Relaxed structures from a DFT study of one Cs atom on free-standing monolayer 1H-WS2 with one W vacancy

They can include metastable forms and reference structures, such as a clean host or a free molecule. Learned potentials proposed many of the starting structures, and made any amorphous part.

A slab (CsS54W26, net moment 1 μB), relaxed in r2SCAN+rVV10:
81
Lattice="14.2655 8.2362 0 -14.2655 8.2362 0 0 0 17" pbc="T T F"
S -7.89 4.555 5.525
S -4.737 4.571 5.532
S -1.587 4.609 5.543
S 1.585 4.633 5.524
S 4.736 4.566 5.525
S 7.902 4.561 5.532
S -9.447 7.288 5.521
S -6.318 7.309 5.528
S -3.162 7.341 5.534
S 3.165 7.34 5.532
S 6.329 7.305 5.53
S 9.484 7.301 5.545
S -0.001 7.354 5.534
S -11.144 10.029 5.537
S -7.943 10.059 5.525
S -4.768 10.063 5.535
S -1.583 10.094 5.54
S 1.577 10.091 5.536
S 4.774 10.054 5.53
S 7.94 10.052 5.532
S -3.208 12.79 5.545
S 3.224 12.772 5.528
S 1.707 15.481 5.506
S 0.003 1.877 5.558
S 11.119 10.044 5.554
S -0.001 12.882 5.571
S -1.617 15.527 5.585
W -4.746 2.74 7.097
W 4.726 2.731 7.083
W -1.568 2.767 7.099
W 1.522 2.796 7.069
W -9.465 5.464 7.09
W -6.321 5.48 7.096
W -3.174 5.516 7.099
W 0.006 5.53 7.098
W 3.173 5.51 7.095
W 6.319 5.475 7.095
W -11.06 8.155 7.073
W -7.899 8.228 7.09
W -4.752 8.237 7.098
W 4.757 8.232 7.097
W 7.904 8.222 7.098
W 11.079 8.2 7.115
W -1.582 8.262 7.103
W 1.584 8.261 7.1
W -6.363 10.971 7.096
W -3.187 10.969 7.105
W -0.002 11.016 7.104
W 3.191 10.961 7.096
W 6.36 10.969 7.095
W -4.79 13.704 7.106
W 1.676 13.736 7.093
W -1.667 13.766 7.118
S 0.015 1.855 8.622
S -12.575 7.26 8.648
S -9.46 7.295 8.649
S -11.15 10.025 8.609
S 11.101 10.051 8.648
S 0.012 12.88 8.639
S -7.896 4.558 8.663
S -4.743 4.572 8.664
S -1.586 4.619 8.656
S 1.588 4.612 8.656
S 4.734 4.556 8.656
S 7.892 4.556 8.665
S -6.327 7.312 8.66
S -3.166 7.342 8.666
S 3.168 7.337 8.661
S 6.326 7.303 8.663
S 9.467 7.299 8.666
S 12.599 7.277 8.697
S 0.003 7.352 8.666
S -7.953 10.058 8.653
S -4.777 10.06 8.664
S -1.582 10.091 8.669
S 1.583 10.09 8.664
S 4.774 10.055 8.662
S 7.934 10.054 8.661
S -3.219 12.783 8.675
S 3.226 12.777 8.657
Cs -1.394 2.554 11.494

A slab (CsS54W26, net moment 1 μB), relaxed in r2SCAN+rVV10:
81
Lattice="14.2655 8.2362 0 -14.2655 8.2362 0 0 0 17" pbc="T T F"
S -3.144 1.815 5.603
S 3.111 1.799 5.593
S 0 1.86 5.646
S -7.89 4.555 5.559
S -4.737 4.566 5.573
S -1.589 4.604 5.585
S 1.579 4.624 5.574
S 4.731 4.564 5.567
S 7.897 4.565 5.568
S -9.448 7.293 5.557
S -6.32 7.31 5.563
S -3.164 7.339 5.566
S -0.005 7.349 5.568
S 3.163 7.337 5.567
S 6.327 7.306 5.567
S 9.482 7.309 5.585
S 12.65 7.303 5.64
S -7.95 10.064 5.565
S -4.775 10.064 5.566
S -1.588 10.091 5.566
S 1.576 10.087 5.565
S 4.774 10.053 5.563
S 7.942 10.054 5.573
S -3.218 12.791 5.571
S 3.227 12.769 5.556
S -0.003 12.877 5.59
S 1.703 15.487 5.553
W -4.745 2.739 7.146
W 4.723 2.734 7.131
W 1.515 2.803 7.141
W -9.467 5.465 7.124
W -6.322 5.48 7.131
W -3.174 5.518 7.137
W -0.003 5.532 7.142
W 3.17 5.513 7.135
W 6.316 5.476 7.134
W 9.473 5.471 7.141
W -11.053 8.16 7.115
W -7.899 8.229 7.126
W -4.754 8.238 7.13
W 4.753 8.233 7.131
W 7.899 8.225 7.138
W -1.586 8.263 7.133
W 1.58 8.26 7.131
W -6.365 10.973 7.131
W -3.19 10.97 7.133
W -0.006 11.013 7.129
W 3.188 10.961 7.126
W 6.358 10.969 7.132
W 1.672 13.727 7.111
W -1.672 13.758 7.138
W -1.578 2.78 7.163
W 11.068 8.212 7.162
S -3.162 1.824 8.711
S -0.004 1.943 8.732
S -7.898 4.559 8.697
S -4.745 4.577 8.703
S -1.595 4.63 8.707
S 1.586 4.634 8.706
S 4.732 4.562 8.698
S 7.892 4.558 8.702
S -12.569 7.255 8.677
S -9.454 7.293 8.686
S -6.325 7.313 8.695
S -3.168 7.346 8.7
S 3.163 7.342 8.697
S 6.32 7.305 8.701
S 9.459 7.301 8.707
S 12.584 7.268 8.726
S -0.003 7.358 8.701
S -11.148 10.024 8.664
S -7.949 10.059 8.693
S -4.776 10.061 8.696
S -1.585 10.092 8.696
S 1.578 10.09 8.692
S 4.769 10.056 8.695
S 7.929 10.056 8.703
S -3.22 12.781 8.703
S 3.221 12.777 8.685
S 0.01 12.878 8.66
Cs -14.225 8.214 11.447
